Relaxed structures from a DFT study of CH3C(N)NC adsorbed on Al/Co-terminated CoAl(110)

They can include metastable forms and reference structures, such as a clean host or a free molecule. Learned potentials proposed many of the starting structures, and made any amorphous part.

A slab (Al32C3Co32H3N2), relaxed in rev-vdW-DF2 with the first 32 atoms held:
72
Lattice="9.8332 0 0 -3.2777 9.2708 0 0 0 22.5" pbc="T T F"
Al 0 0 6
Co 2.458 0 6
Al 4.917 0 6
Co 7.375 0 6
Co -0.819 2.318 6
Al 1.639 2.318 6
Co 4.097 2.318 6
Al 6.555 2.318 6
Al -1.639 4.635 6
Co 0.819 4.635 6
Al 3.278 4.635 6
Co 5.736 4.635 6
Co -2.458 6.953 6
Al 0 6.953 6
Co 2.458 6.953 6
Al 4.917 6.953 6
Co 0.819 1.159 8.007
Al 3.278 1.159 8.007
Co 5.736 1.159 8.007
Al 8.194 1.159 8.007
Al 0 3.477 8.007
Co 2.458 3.477 8.007
Al 4.917 3.477 8.007
Co 7.375 3.477 8.007
Co -0.819 5.794 8.007
Al 1.639 5.794 8.007
Co 4.097 5.794 8.007
Al 6.555 5.794 8.007
Al -1.639 8.112 8.007
Co 0.819 8.112 8.007
Al 3.278 8.112 8.007
Co 5.736 8.112 8.007
Co 2.46 0.014 9.997
Co 7.397 0.006 10.021
Al 1.646 2.326 9.975
Co 4.081 2.322 10.017
Al 6.542 2.329 10.009
Co 9.017 2.303 10.012
Co 0.833 4.619 10.01
Co 5.722 4.645 10.017
Al 8.182 4.64 10.003
Al 0.018 6.947 10.006
Co 2.479 6.937 10.01
Co 7.361 6.964 10.018
Al 1.654 9.259 10.002
Al 6.546 9.252 9.961
Al 3.279 4.627 10.052
Al 4.923 6.959 10.061
Co 0.88 1.085 11.905
Co 5.741 1.136 11.919
Co 7.352 3.502 11.932
Co -0.805 5.783 11.916
Co 0.891 8.075 11.935
Co 4.101 5.773 11.99
Al 3.357 1.071 12.148
Co 2.346 3.293 12.079
Al -0.084 3.523 12.093
Al -1.493 8.049 12.105
Al 3.33 8.113 12.123
Co 5.902 8.234 12.055
Al 8.113 1.244 12.16
Al 4.891 3.44 12.156
Al 1.644 5.741 12.154
Al 6.569 5.825 12.153
N 9.557 0.414 13.279
C 1.442 2.299 13.319
C 0.02 0.969 14.473
N 0.916 1.991 14.486
H 5.04 9.192 15.533
C 9.232 0.491 15.741
H -3.175 9.099 16.271
H 9.014 1.338 16.404

A slab (Al32C3Co32H3N2), relaxed in rev-vdW-DF2 with the first 32 atoms held:
72
Lattice="9.8332 0 0 -3.2777 9.2708 0 0 0 22.5" pbc="T T F"
Al 0 0 6
Co 2.458 0 6
Al 4.917 0 6
Co 7.375 0 6
Co -0.819 2.318 6
Al 1.639 2.318 6
Co 4.097 2.318 6
Al 6.555 2.318 6
Al -1.639 4.635 6
Co 0.819 4.635 6
Al 3.278 4.635 6
Co 5.736 4.635 6
Co -2.458 6.953 6
Al 0 6.953 6
Co 2.458 6.953 6
Al 4.917 6.953 6
Co 0.819 1.159 8.007
Al 3.278 1.159 8.007
Co 5.736 1.159 8.007
Al 8.194 1.159 8.007
Al 0 3.477 8.007
Co 2.458 3.477 8.007
Al 4.917 3.477 8.007
Co 7.375 3.477 8.007
Co -0.819 5.794 8.007
Al 1.639 5.794 8.007
Co 4.097 5.794 8.007
Al 6.555 5.794 8.007
Al -1.639 8.112 8.007
Co 0.819 8.112 8.007
Al 3.278 8.112 8.007
Co 5.736 8.112 8.007
Al 4.913 0.012 10.01
Co 7.365 0.014 9.992
Al 1.657 2.294 10.017
Co 4.076 2.347 10.039
Co 9.006 2.312 9.985
Co 0.827 4.622 10.002
Al 3.276 4.646 10.019
Co 5.729 4.635 10.014
Al 8.181 4.633 10.01
Co -2.451 6.949 10.006
Al -0.012 6.949 10.039
Co 2.454 6.964 9.984
Al 4.909 6.968 10.019
Co -0.814 9.264 10
Al 6.552 9.26 9.986
Al 6.554 2.338 10.058
Co 0.785 1.062 11.91
Al 0.076 3.335 11.935
Co 4.067 5.817 11.939
Co 0.831 8.149 11.949
Co 5.737 8.173 11.939
Co 5.706 1.151 11.952
Co -0.918 5.758 12.005
Al 1.609 5.868 12.03
Al 3.254 1.16 12.138
Al 8.149 1.184 12.12
Co 2.466 3.525 12.115
Co 7.348 3.643 12.069
Al 6.457 5.893 12.11
Al 3.289 8.132 12.147
Al 4.938 3.483 12.158
Al -1.623 8.084 12.161
N -1.004 4.137 13.234
C 1.716 3.917 13.632
C -0.45 4.463 14.395
N 0.928 4.27 14.537
H 7.598 5.161 15.335
C -1.207 4.894 15.604
H -0.711 5.745 16.092
H -1.233 4.069 16.336

A slab (Al32C3Co32H3N2), relaxed in rev-vdW-DF2 with the first 32 atoms held:
72
Lattice="9.8332 0 0 -3.2777 9.2708 0 0 0 22.5" pbc="T T F"
Al 0 0 6
Co 2.458 0 6
Al 4.917 0 6
Co 7.375 0 6
Co -0.819 2.318 6
Al 1.639 2.318 6
Co 4.097 2.318 6
Al 6.555 2.318 6
Al -1.639 4.635 6
Co 0.819 4.635 6
Al 3.278 4.635 6
Co 5.736 4.635 6
Co -2.458 6.953 6
Al 0 6.953 6
Co 2.458 6.953 6
Al 4.917 6.953 6
Co 0.819 1.159 8.007
Al 3.278 1.159 8.007
Co 5.736 1.159 8.007
Al 8.194 1.159 8.007
Al 0 3.477 8.007
Co 2.458 3.477 8.007
Al 4.917 3.477 8.007
Co 7.375 3.477 8.007
Co -0.819 5.794 8.007
Al 1.639 5.794 8.007
Co 4.097 5.794 8.007
Al 6.555 5.794 8.007
Al -1.639 8.112 8.007
Co 0.819 8.112 8.007
Al 3.278 8.112 8.007
Co 5.736 8.112 8.007
Al 0.002 0.002 10.042
Co 2.45 0.011 10.034
Al 4.916 0.004 10.002
Co -0.798 2.311 10.018
Al 1.649 2.327 10.012
Co 4.091 2.318 10.007
Al 6.555 2.323 10.004
Co 0.816 4.638 9.99
Al 3.277 4.637 10.007
Co 5.732 4.636 10
Al 8.188 4.639 10.013
Co 2.457 6.948 9.986
Al 4.901 6.936 10.004
Al -0.008 6.954 10.001
Co 7.349 6.974 10.032
Co 4.109 9.255 10.005
Co 5.737 1.167 11.918
Co 2.458 3.511 11.92
Co 7.353 3.486 11.938
Co -0.831 5.815 11.924
Co 4.081 5.781 11.933
Co 0.882 8.066 11.897
Co 0.774 1.275 11.998
Al 8.139 1.191 12.091
Al -0.041 3.535 12.125
Al 1.629 5.782 12.142
Al 6.56 5.779 12.139
Al 3.259 8.12 12.127
Co 5.684 8.093 12.053
Al 3.34 1.159 12.173
Al 4.913 3.478 12.154
Al -1.61 8.104 12.162
N 1.986 0.394 13.305
C 6.072 8.643 13.633
C 1.089 0.885 14.186
N 0.023 0.007 14.573
H 2.141 2.678 14.738
C 1.391 1.99 15.15
H 0.483 2.55 15.411
H 1.784 1.541 16.08

A slab (Al32C3Co32H3N2), relaxed in rev-vdW-DF2 with the first 32 atoms held:
72
Lattice="9.8332 0 0 -3.2777 9.2708 0 0 0 22.5" pbc="T T F"
Al 0 0 6
Co 2.458 0 6
Al 4.917 0 6
Co 7.375 0 6
Co -0.819 2.318 6
Al 1.639 2.318 6
Co 4.097 2.318 6
Al 6.555 2.318 6
Al -1.639 4.635 6
Co 0.819 4.635 6
Al 3.278 4.635 6
Co 5.736 4.635 6
Co -2.458 6.953 6
Al 0 6.953 6
Co 2.458 6.953 6
Al 4.917 6.953 6
Co 0.819 1.159 8.007
Al 3.278 1.159 8.007
Co 5.736 1.159 8.007
Al 8.194 1.159 8.007
Al 0 3.477 8.007
Co 2.458 3.477 8.007
Al 4.917 3.477 8.007
Co 7.375 3.477 8.007
Co -0.819 5.794 8.007
Al 1.639 5.794 8.007
Co 4.097 5.794 8.007
Al 6.555 5.794 8.007
Al -1.639 8.112 8.007
Co 0.819 8.112 8.007
Al 3.278 8.112 8.007
Co 5.736 8.112 8.007
Al 1.647 2.324 9.994
Co 4.095 2.325 9.992
Al 6.548 2.329 9.986
Co 9.012 2.314 9.998
Co 0.811 4.634 10.004
Al 3.269 4.643 10.017
Co 5.745 4.631 10.017
Al 8.196 4.623 10.043
Al 0.009 6.949 10.022
Co 7.373 6.939 10.025
Co 2.472 6.965 10.012
Al 4.929 6.959 10.031
Al -3.261 9.238 10.034
Co -0.81 9.266 9.999
Al 1.634 9.27 10.006
Co 4.089 9.268 9.989
Co 0.899 1.191 11.905
Co 5.719 1.278 11.946
Co 2.424 3.467 11.939
Co 4.098 5.808 11.93
Al 8.292 1.097 11.964
Co -0.797 5.782 11.957
Co 0.854 8.126 11.95
Co 7.295 3.314 12.074
Al 4.824 3.532 12.143
Al 1.654 5.795 12.143
Co 5.838 7.99 12.055
Al -1.585 8.107 12.128
Al 3.299 1.173 12.166
Al -0.02 3.47 12.16
Al 6.594 5.709 12.155
Al 3.286 8.184 12.16
C 6.745 2.037 13.319
N 4.78 8.973 13.303
N 7.069 1.467 14.446
C 7.714 0.278 14.48
H 4.398 7.853 15.768
C 4.737 8.9 15.787
H 5.827 8.876 15.95
H 7.537 0.167 16.613

A slab (Al32C3Co32H3N2), relaxed in rev-vdW-DF2 with the first 32 atoms held:
72
Lattice="9.8332 0 0 -3.2777 9.2708 0 0 0 22.5" pbc="T T F"
Al 0 0 6
Co 2.458 0 6
Al 4.917 0 6
Co 7.375 0 6
Co -0.819 2.318 6
Al 1.639 2.318 6
Co 4.097 2.318 6
Al 6.555 2.318 6
Al -1.639 4.635 6
Co 0.819 4.635 6
Al 3.278 4.635 6
Co 5.736 4.635 6
Co -2.458 6.953 6
Al 0 6.953 6
Co 2.458 6.953 6
Al 4.917 6.953 6
Co 0.819 1.159 8.007
Al 3.278 1.159 8.007
Co 5.736 1.159 8.007
Al 8.194 1.159 8.007
Al 0 3.477 8.007
Co 2.458 3.477 8.007
Al 4.917 3.477 8.007
Co 7.375 3.477 8.007
Co -0.819 5.794 8.007
Al 1.639 5.794 8.007
Co 4.097 5.794 8.007
Al 6.555 5.794 8.007
Al -1.639 8.112 8.007
Co 0.819 8.112 8.007
Al 3.278 8.112 8.007
Co 5.736 8.112 8.007
Al 4.918 0.003 10.042
Co 7.362 0.018 10.018
Co -0.816 2.315 9.99
Al 1.642 2.311 10.001
Co 4.11 2.314 10.034
Al 6.561 2.33 10.012
Al -1.637 4.635 10.007
Co 0.815 4.633 9.986
Al 3.281 4.636 10.002
Co 5.738 4.629 10.007
Co -2.457 6.95 10
Al -0.011 6.933 10.004
Co 2.439 6.959 10.006
Al 4.922 6.954 10.004
Al -3.272 9.266 10.013
Co -0.791 9.254 10.032
Co 0.842 1.155 11.924
Co 2.393 3.52 11.897
Co 7.407 3.487 11.919
Co -0.826 5.775 11.933
Co 4.105 5.798 11.918
Co 5.752 8.094 11.938
Co 5.861 1.154 11.998
Al 8.263 1.139 12.125
Al -0.009 3.463 12.142
Al 1.653 5.779 12.126
Al -1.655 8.112 12.139
Co 0.819 8.056 12.054
Al 3.326 8.071 12.091
Al 3.26 1.183 12.161
Al 4.896 3.535 12.174
Al 6.558 5.791 12.153
N 4.626 2.003 13.305
C 1.204 8.605 13.634
C 5.383 1.322 14.189
N 4.91 0.024 14.575
H 6.723 2.91 14.738
C 6.325 1.975 15.153
H 7.155 1.306 15.415
H 5.77 2.198 16.082
